Relaxed structures: Fm-3m SrS(100) on Pnma YF3(010)

3 cells of SrS(100) on 2 of YF3(010), with [011] along [001]; the film is strained by +1.9% and −0.3% in the plane and +0.0% along its normal. The learned potential PET-MAD placed the film on the substrate, for up to three pairs of terminations. DFT then relaxed up to 6 Å on each side of the interface, with the rest of the substrate held and the rest of the film rigid, and the same atoms of each slab alone.

The interface (72 F, 18 S, 18 Sr and 24 Y atoms), relaxed in r2SCAN+rVV10:
132
Lattice="4.3396 0 0 0 12.7395 0 0 0 50.4" pbc="T T F"
F 3.741 1.006 6.63
F 2.769 4.191 6.63
F 3.741 7.376 6.63
F 2.769 10.561 6.63
F 1.725 0.131 7.855
Y 2.512 2.375 7.899
F 0.448 3.318 7.855
Y 3.999 5.559 7.898
F 1.725 6.501 7.855
Y 2.512 8.745 7.899
F 0.448 9.688 7.855
Y 3.999 11.929 7.898
F 3.79 1.052 9.215
F 2.72 4.237 9.216
F 3.79 7.422 9.215
F 2.72 10.607 9.216
F 1.651 2.14 10.049
F 0.52 5.327 10.049
F 1.651 8.51 10.049
F 0.52 11.697 10.049
Y 0.273 0.836 11.341
Y 1.893 4.021 11.341
Y 0.273 7.206 11.341
Y 1.893 10.391 11.341
F 3.97 3.051 11.35
F 2.541 6.234 11.351
F 3.97 9.421 11.35
F 2.541 12.603 11.351
F 1.659 2.127 12.63
F 0.511 5.311 12.63
F 1.659 8.496 12.63
F 0.511 11.681 12.63
F 3.829 1.058 13.492
F 2.68 4.243 13.492
F 3.829 7.428 13.492
F 2.68 10.613 13.492
F 1.801 0.134 14.77
Y 2.441 2.351 14.77
F 0.369 3.319 14.77
Y 4.068 5.535 14.77
F 1.801 6.504 14.77
Y 2.441 8.72 14.77
F 0.369 9.689 14.77
Y 4.068 11.905 14.77
F 3.829 1.058 16.047
F 2.68 4.243 16.047
F 3.829 7.428 16.047
F 2.68 10.613 16.047
F 1.659 2.127 16.91
F 0.511 5.311 16.91
F 1.659 8.496 16.91
F 0.511 11.681 16.91
Y 0.272 0.834 18.187
F 3.97 3.051 18.187
Y 1.898 4.019 18.187
F 2.539 6.236 18.187
Y 0.272 7.204 18.187
F 3.97 9.42 18.187
Y 1.898 10.389 18.187
F 2.539 12.605 18.187
F 1.659 2.127 19.465
F 0.511 5.311 19.465
F 1.659 8.496 19.465
F 0.511 11.681 19.465
F 3.829 1.058 20.327
F 2.68 4.243 20.327
F 3.829 7.428 20.327
F 2.68 10.613 20.327
F 1.796 0.149 21.615
Y 2.436 2.35 21.647
F 0.372 3.309 21.612
Y 4.063 5.515 21.602
F 1.798 6.496 21.6
Y 2.454 8.726 21.566
F 0.375 9.711 21.601
Y 4.069 11.926 21.616
F 3.838 7.419 22.832
F 3.811 1.056 22.94
F 2.697 4.217 22.923
F 2.679 10.626 22.866
F 0.548 5.29 23.742
F 1.659 8.491 23.664
F 1.603 2.146 23.829
F 0.537 11.711 23.771
Y 0.292 7.216 24.926
F 2.636 6.242 24.978
F 3.92 9.434 24.951
Y 1.876 10.333 24.975
Y 0.296 0.799 25.149
Y 1.877 4.052 25.126
F 2.606 12.592 25.097
F 3.889 3.08 25.152
F 1.523 8.484 26.215
F 0.684 5.575 26.329
F 0.682 11.584 26.335
F 1.512 2.221 26.387
S 3.298 0.445 28.637
S 3.168 4.624 28.64
Sr 1.12 6.796 28.672
S 3.311 8.934 28.711
Sr 1.072 2.54 28.817
Sr 1.076 11.048 28.783
Sr 3.263 0.423 31.704
S 1.085 2.543 31.742
Sr 3.247 4.678 31.684
S 1.087 6.784 31.68
Sr 3.265 8.906 31.692
S 1.096 11.051 31.726
S 3.258 0.422 34.707
Sr 1.088 2.546 34.707
S 3.258 4.669 34.707
Sr 1.088 6.792 34.707
S 3.258 8.915 34.707
Sr 1.088 11.039 34.707
Sr 3.258 0.422 37.719
S 1.088 2.546 37.719
Sr 3.258 4.669 37.719
S 1.088 6.792 37.719
Sr 3.258 8.915 37.719
S 1.088 11.039 37.719
S 3.261 0.426 40.718
Sr 1.093 2.55 40.733
S 3.261 4.673 40.718
Sr 1.093 6.796 40.733
S 3.261 8.919 40.718
Sr 1.093 11.043 40.733
Sr 3.261 0.425 43.665
S 1.091 2.549 43.71
Sr 3.261 4.671 43.665
S 1.091 6.796 43.71
Sr 3.261 8.918 43.665
S 1.091 11.042 43.71

The strained slab of Fm-3m SrS(100) alone (18 S and 18 Sr atoms), relaxed in r2SCAN+rVV10:
36
Lattice="4.3396 0 0 0 12.7395 0 0 0 28.8" pbc="T T F"
S 3.255 0.424 6.9
Sr 1.085 2.545 6.947
S 3.256 4.67 6.899
Sr 1.087 6.793 6.946
S 3.256 8.918 6.9
Sr 1.086 11.038 6.948
Sr 3.254 0.423 9.882
S 1.084 2.548 9.897
Sr 3.253 4.669 9.88
S 1.084 6.794 9.897
Sr 3.255 8.916 9.881
S 1.085 11.041 9.898
S 3.252 0.422 12.898
Sr 1.082 2.545 12.898
S 3.252 4.668 12.898
Sr 1.082 6.791 12.898
S 3.252 8.915 12.898
Sr 1.082 11.038 12.898
Sr 3.252 0.422 15.91
S 1.082 2.545 15.91
Sr 3.252 4.668 15.91
S 1.082 6.791 15.91
Sr 3.252 8.915 15.91
S 1.082 11.038 15.91
S 3.255 0.426 18.909
Sr 1.087 2.549 18.924
S 3.255 4.672 18.909
Sr 1.087 6.795 18.924
S 3.255 8.919 18.909
Sr 1.087 11.042 18.924
Sr 3.255 0.424 21.856
S 1.085 2.549 21.901
Sr 3.255 4.671 21.856
S 1.085 6.795 21.901
Sr 3.255 8.917 21.856
S 1.085 11.041 21.901
